Relaxed structures: ZnO/Mg0.375Cd0.0625Zn0.5625O on ZnO(10−10)

Each layer is strained to the substrate's lattice, and an alloy is one quasirandom cell.

Bulk Mg0.375Cd0.0625Zn0.5625O, strained in its (10-10) plane (1 Cd, 6 Mg, 16 O and 9 Zn atoms), relaxed in r2SCAN+rVV10:
32
Lattice="10.428 0 0 0 6.456 0 0 -3.228 5.6818" pbc="T T T"
O 0.657 1.613 0.917
Mg 3.889 1.617 0.947
O 0.729 4.841 0.937
O 5.874 1.617 0.958
Zn 9.108 1.613 0.952
Mg 3.832 4.844 0.959
Zn 9.184 4.84 0.994
O 5.786 4.844 1.07
Zn 1.299 0.016 1.899
O 3.273 0.017 1.891
Mg 6.48 -0.005 1.891
O 8.464 -0.007 1.9
Zn 1.3 3.21 1.897
O 3.273 3.214 1.893
Mg 6.479 3.238 1.892
O 8.464 3.232 1.901
O 5.814 -0.106 3.71
Zn 9.161 -0.037 3.75
O 5.814 3.334 3.712
O 0.704 -0.014 3.768
Zn 3.843 -0.012 3.785
O 0.704 3.243 3.767
Zn 3.844 3.24 3.787
Zn 9.161 3.261 3.75
Mg 1.276 -1.613 4.726
O 8.487 -1.616 4.744
Mg 1.25 1.615 4.713
O 8.753 1.612 4.749
O 3.236 -1.614 4.777
Zn 6.479 -1.613 4.761
O 3.24 1.613 4.754
Cd 6.564 1.613 4.76

A superlattice of the two layers (2 Cd, 12 Mg, 64 O and 50 Zn atoms), relaxed in r2SCAN:
128
Lattice="10.428 0 0 0 6.456 0 0 0 22.5475" pbc="T T T"
O 0.655 1.615 0.881
Zn 3.906 1.617 0.894
O 5.893 1.616 0.906
Zn 9.105 1.617 0.903
O 0.721 4.843 0.912
Zn 3.835 4.845 0.924
Zn 9.176 4.845 0.962
O 5.793 4.844 1.136
Zn 1.287 0.022 1.86
O 3.262 0.025 1.864
Zn 6.501 0.03 1.916
O 8.483 0.004 1.856
Zn 1.287 3.209 1.86
O 3.262 3.209 1.864
Zn 6.501 3.201 1.916
O 8.483 3.23 1.856
O 0.657 0.003 3.725
Zn 3.895 0.006 3.728
Zn 9.11 0.003 3.733
O 0.657 3.226 3.725
Zn 3.895 3.224 3.728
Zn 9.11 3.227 3.733
O 5.872 0.016 3.774
O 5.872 3.213 3.774
Zn 1.29 1.614 4.669
O 3.263 1.615 4.674
Zn 6.51 1.615 4.713
O 8.486 1.615 4.676
Zn 1.291 4.842 4.661
O 3.267 4.843 4.663
Zn 6.501 4.843 4.676
O 8.481 4.843 4.668
O 0.661 1.611 6.535
Zn 3.894 1.612 6.539
Zn 9.114 1.612 6.546
O 0.66 4.839 6.529
Zn 3.897 4.841 6.531
O 5.874 4.84 6.544
Zn 9.111 4.84 6.539
O 5.869 1.612 6.563
Zn 1.289 3.227 7.472
O 3.264 3.229 7.471
Zn 6.506 3.229 7.48
O 8.484 3.227 7.481
Zn 1.289 6.452 7.472
O 3.264 6.452 7.47
Zn 6.507 6.452 7.48
O 8.484 6.454 7.481
O 0.658 0 9.339
O 5.871 0.005 9.337
O 0.658 3.22 9.339
Zn 3.89 3.223 9.335
O 5.871 3.216 9.338
Zn 3.89 6.454 9.335
Zn 9.11 0.002 9.351
Zn 9.11 3.219 9.351
Zn 1.297 1.61 10.277
O 3.274 1.611 10.292
Zn 6.493 1.61 10.295
O 8.477 1.61 10.298
Zn 1.294 4.838 10.266
O 3.268 4.839 10.281
Zn 6.498 4.839 10.258
O 8.482 4.839 10.281
O 0.663 4.84 12.139
Mg 3.886 4.84 12.14
O 5.851 4.84 12.101
Zn 9.118 4.839 12.146
O 0.666 1.612 12.152
Mg 3.887 1.612 12.153
O 5.858 1.612 12.16
Zn 9.118 1.611 12.167
Mg 6.49 3.25 13.026
Mg 6.49 6.431 13.026
Zn 1.302 3.231 13.088
O 3.278 3.229 13.061
O 8.46 3.23 13.095
Zn 1.302 6.449 13.088
O 8.461 6.449 13.095
O 3.278 6.452 13.061
O 5.812 3.353 14.843
O 5.812 6.332 14.843
Zn 9.165 3.262 14.933
Zn 9.165 6.423 14.933
O 0.712 3.244 14.963
Zn 3.845 3.245 14.958
O 0.712 6.44 14.963
Zn 3.845 6.439 14.958
Mg 1.262 1.614 15.892
O 3.251 1.615 15.924
Cd 6.54 1.615 15.891
O 8.73 1.614 15.919
Mg 1.286 4.842 15.913
Zn 6.483 4.843 15.919
O 8.487 4.842 15.919
O 3.24 4.843 15.954
O 0.73 1.615 17.79
Mg 3.844 1.616 17.807
Zn 9.181 1.616 17.835
O 0.661 4.843 17.777
Mg 3.901 4.844 17.796
O 5.881 4.844 17.801
Zn 9.111 4.844 17.803
O 5.797 1.616 17.908
Mg 6.488 0.009 18.734
O 8.466 0.008 18.745
O 3.28 3.245 18.73
Mg 6.488 3.223 18.734
O 8.466 3.224 18.745
O 3.28 6.443 18.73
Zn 1.303 3.245 18.753
Zn 1.303 6.442 18.753
O 0.711 0.012 20.624
Zn 3.86 0.013 20.621
Zn 9.165 0.027 20.591
O 5.826 0.093 20.556
O 5.826 3.141 20.555
O 0.711 3.219 20.624
Zn 3.86 3.22 20.621
Zn 9.165 3.205 20.59
Mg 1.285 1.616 21.571
O 3.239 1.617 21.591
Zn 6.499 1.617 21.573
O 8.495 1.616 21.565
Mg 1.26 4.844 21.569
O 3.249 4.845 21.584
O 8.732 4.844 21.587
Cd 6.546 4.845 21.665
